Relaxed structures: Pm-3m BaSnO3(110) on Fm-3m HfO2(110)

3 cells of BaSnO3(110) on 4 of HfO2(110), with [1-11] along [1-10]; the film is strained by −0.2% and −0.2% in the plane and +0.2% along its normal. The learned potential PET-MAD placed the film on the substrate, for up to three pairs of terminations. DFT then relaxed up to 6 Å on each side of the interface, with the rest of the substrate held and the rest of the film rigid, and the same atoms of each slab alone.

The strained slab of Pm-3m BaSnO3(110) alone (21 Ba, 63 O and 21 Sn atoms), relaxed in r2SCAN+rVV10:
105
Lattice="7.1247 0 0 0 10.0759 0 0 0 33.6" pbc="T T F"
O 6.97 0.133 6.858
O 2.22 3.492 6.859
O 4.596 6.851 6.858
Ba 2.038 1.102 7.856
Ba 4.413 4.46 7.855
Ba 6.788 7.819 7.855
O 6.671 2.863 8.02
O 1.922 6.221 8.02
O 4.296 9.58 8.02
Sn 5.759 0.989 8.108
Sn 1.01 4.348 8.108
Sn 3.384 7.706 8.108
O 4.411 1.942 9.326
O 6.786 5.3 9.326
O 2.036 8.659 9.326
O 6.787 0.262 9.677
O 2.037 3.621 9.677
O 4.412 6.979 9.677
Sn 3.331 2.706 10.942
Sn 5.706 6.065 10.942
Sn 0.956 9.423 10.942
O 2.158 1.017 10.951
Ba 6.873 2.721 10.985
O 4.532 4.376 10.951
Ba 2.123 6.079 10.985
O 6.907 7.734 10.951
Ba 4.498 9.438 10.985
O 6.895 0.187 12.415
O 4.52 1.866 12.415
O 2.145 3.545 12.415
O 6.895 5.224 12.415
O 4.52 6.904 12.415
O 2.145 8.583 12.415
Ba 2.145 1.026 13.877
Sn 5.707 1.026 13.877
O 6.895 2.705 13.877
Sn 0.957 4.385 13.877
Ba 4.52 4.385 13.877
O 2.145 6.064 13.877
Sn 3.332 7.744 13.877
Ba 6.895 7.744 13.877
O 4.52 9.423 13.877
O 6.895 0.187 15.338
O 4.52 1.866 15.338
O 2.145 3.545 15.338
O 6.895 5.224 15.338
O 4.52 6.904 15.338
O 2.145 8.583 15.338
O 2.145 1.026 16.799
Sn 3.332 2.705 16.799
Ba 6.895 2.705 16.799
O 4.52 4.385 16.799
Ba 2.145 6.064 16.799
Sn 5.707 6.064 16.799
O 6.895 7.744 16.799
Sn 0.957 9.423 16.799
Ba 4.52 9.423 16.799
O 6.895 0.187 18.261
O 4.52 1.866 18.261
O 2.145 3.545 18.261
O 6.895 5.224 18.261
O 4.52 6.904 18.261
O 2.145 8.583 18.261
Ba 2.145 1.026 19.722
Sn 5.707 1.026 19.722
O 6.895 2.705 19.722
Sn 0.957 4.385 19.722
Ba 4.52 4.385 19.722
O 2.145 6.064 19.722
Sn 3.332 7.744 19.722
Ba 6.895 7.744 19.722
O 4.52 9.423 19.722
O 6.895 0.187 21.184
O 4.52 1.866 21.184
O 2.145 3.545 21.184
O 6.895 5.224 21.184
O 4.52 6.904 21.184
O 2.145 8.583 21.184
Ba 6.872 2.72 22.608
Ba 2.122 6.079 22.608
Ba 4.497 9.438 22.608
O 2.158 1.016 22.656
Sn 3.328 2.709 22.654
O 4.533 4.375 22.656
Sn 5.703 6.067 22.654
O 6.908 7.734 22.656
Sn 0.953 9.426 22.654
O 6.78 0.267 23.923
O 2.03 3.625 23.923
O 4.405 6.984 23.923
O 4.401 1.948 24.283
O 6.776 5.307 24.283
O 2.026 8.666 24.283
Sn 5.757 0.993 25.495
Sn 1.007 4.351 25.495
Sn 3.382 7.71 25.495
O 6.656 2.875 25.598
O 1.906 6.233 25.598
O 4.281 9.592 25.598
Ba 2.029 1.107 25.734
Ba 4.404 4.465 25.734
Ba 6.779 7.824 25.734
O 6.975 0.126 26.745
O 2.225 3.484 26.745
O 4.6 6.843 26.745
